Relaxed surfaces of Cs2BeF4 (Pnma)

Miller indices refer to the conventional cell with roughly a = 8.1 Å, b = 6.1 Å, c = 10.7 Å. A slab's termination, or an adsorbate's site, needn't be the most stable one. Unless it was free, the lattice is the bulk crystal's, which may come from another functional.

A (010) slab (12 Be, 24 Cs and 48 F atoms), relaxed in r2SCAN+rVV10 with the first 32 atoms held:
84
Lattice="8.0656 0 0 0 10.5831 0 0 0 34.0875" pbc="T T F"
F 1.491 6.876 13.762
F 5.524 8.998 13.762
F 2.542 1.585 14.258
F 6.574 3.707 14.258
Be 1.977 0.887 15.527
F 0.43 0.984 15.527
Cs 5.357 1.012 15.527
Cs 1.324 4.28 15.527
F 4.463 4.307 15.527
Be 6.009 4.404 15.527
F 6.504 5.883 15.527
Cs 3.9 7.274 15.527
Cs 7.933 8.6 15.527
F 2.471 9.991 15.527
F 2.542 1.585 16.796
F 6.574 3.707 16.796
F 1.491 6.876 17.291
F 5.524 8.998 17.291
F 5.594 0.592 18.561
Cs 0.133 1.983 18.561
Cs 4.166 3.309 18.561
F 1.561 4.7 18.561
Be 2.056 6.179 18.561
F 3.602 6.276 18.561
Cs 6.741 6.303 18.561
Cs 2.708 9.571 18.561
F 7.635 9.599 18.561
Be 6.089 9.696 18.561
F 1.491 6.876 19.83
F 5.524 8.998 19.83
F 2.542 1.585 20.325
F 6.574 3.707 20.325
F 2.562 1.508 8.323
F 6.595 3.783 8.323
Cs 5.326 1.342 9.329
Cs 1.294 3.949 9.329
Be 1.999 0.763 9.524
Be 6.032 4.528 9.524
F 6.49 6.024 9.543
F 2.457 9.851 9.543
F 0.442 0.864 9.622
F 4.475 4.427 9.622
Cs 3.884 7.269 9.557
Cs 7.917 8.605 9.557
F 2.579 1.456 10.824
F 6.612 3.835 10.824
F 1.49 6.885 11.201
F 5.523 8.99 11.201
F 5.605 0.585 12.47
Cs 0.132 1.977 12.502
Cs 4.164 3.314 12.502
F 1.572 4.707 12.47
Be 2.052 6.183 12.481
F 3.597 6.311 12.475
Cs 6.759 6.29 12.546
Cs 2.726 9.584 12.546
F 7.63 9.564 12.475
Be 6.084 9.692 12.481
Cs 5.339 0.999 21.542
Cs 1.307 4.293 21.542
Be 1.981 0.892 21.607
F 0.436 1.019 21.612
F 4.468 4.272 21.612
Be 6.014 4.4 21.607
F 6.494 5.876 21.617
Cs 3.901 7.269 21.586
Cs 7.934 8.606 21.586
F 2.461 9.999 21.617
F 2.543 1.593 22.887
F 6.575 3.698 22.887
F 1.454 6.748 23.263
F 5.487 9.127 23.263
F 5.608 0.732 24.544
Cs 0.149 1.978 24.53
Cs 4.181 3.314 24.53
F 1.575 4.559 24.544
F 3.591 6.156 24.466
F 7.623 9.719 24.466
Be 2.034 6.055 24.563
Be 6.066 9.82 24.563
Cs 6.772 6.634 24.759
Cs 2.739 9.241 24.759
F 1.471 6.8 25.765
F 5.504 9.075 25.765
